Relaxed surfaces of MgPdO3 (R-3)

Miller indices refer to the conventional cell with roughly a = 5.1 Å, c = 13.8 Å. A slab's termination, or an adsorbate's site, needn't be the most stable one. Unless it was free, the lattice is the bulk crystal's, which may come from another functional.

A (0001) slab (6 Mg, 18 O and 6 Pd atoms), relaxed in r2SCAN+rVV10:
30
Lattice="5.1238 0 0 -2.5619 4.4374 0 0 0 27.3663" pbc="T T F"
O 1.899 0.048 7.901
O 4.133 1.62 7.901
O 1.654 2.769 7.901
Mg 0 0 8.314
Pd 0 2.958 8.93
Pd 2.562 1.479 9.066
O 0.766 1.504 10.092
O -1.642 3.022 10.092
O 0.876 4.349 10.092
Mg 0 0 11.145
Mg 0 2.958 11.643
O 1.567 0.037 12.561
O 4.308 1.338 12.561
O 1.811 3.061 12.561
Pd 2.562 1.479 13.557
Pd 0 0 13.809
O 3.378 0.141 14.805
O 0.995 1.442 14.805
O 3.313 2.855 14.805
Mg 0 2.958 15.723
Mg 2.562 1.479 16.222
O -0.876 1.568 17.274
O 1.642 2.895 17.274
O -0.766 4.412 17.274
Pd 0 0 18.3
Pd 0 2.958 18.437
Mg 2.562 1.479 19.052
O 0.663 1.431 19.465
O -1.654 3.148 19.465
O 0.991 4.296 19.465
